Relaxed crystal structures

SbAs3Se6 (P21/m), relaxed in r2SCAN+rVV10:
{"group": "P2_1/m", "cell": {"a": 11.642, "b": 3.809, "c": 12.126, "beta": 107.32}, "sites": [["Sb", "2e", 0.1679, 0.25, 0.4781], ["As", "2e", 0.3645, 0.25, 0.947], ["As", "2e", 0.5882, 0.25, 0.6299], ["As", "2e", 0.9143, 0.25, 0.1488], ["Se", "2e", 0.14, 0.25, 0.9928], ["Se", "2e", 0.2532, 0.25, 0.2959], ["Se", "2e", 0.5602, 0.25, 0.8944], ["Se", "2e", 0.6041, 0.25, 0.437], ["Se", "2e", 0.7385, 0.25, 0.2149], ["Se", "2e", 0.984, 0.25, 0.6312]]}

SbAs3Se6 (P-1), relaxed in r2SCAN+rVV10:
{"group": "P-1", "cell": {"a": 12.337, "b": 10.071, "c": 4.333, "alpha": 89.24, "beta": 89.86, "gamma": 90.81}, "sites": [["Sb", "2i", 0.2559, 0.184, 0.9207], ["As", "2i", 0.7595, 0.3083, 0.3704], ["As", "2i", 0.4882, 0.324, 0.3821], ["As", "2i", 0.9784, 0.1819, 0.8655], ["Se", "2i", 0.4038, 0.1156, 0.5198], ["Se", "2i", 0.8959, 0.3855, 1.005], ["Se", "2i", 0.35, 0.4104, 0.0371], ["Se", "2i", 0.8392, 0.0987, 0.515], ["Se", "2i", 0.1137, 0.3013, 0.5517], ["Se", "2i", 0.6187, 0.207, 0.0543]]}

Cd3BeSe4 (I-42m), relaxed in r2SCAN+rVV10:
{"group": "I-42m", "cell": {"a": 5.87, "c": 11.606}, "sites": [["Be", "2a", 0, 0, 0], ["Cd", "2b", 0, 0, 0.5], ["Cd", "4d", 0, 0.5, 0.25], ["Se", "8i", 0.2206, 0.2206, 0.1124]]}
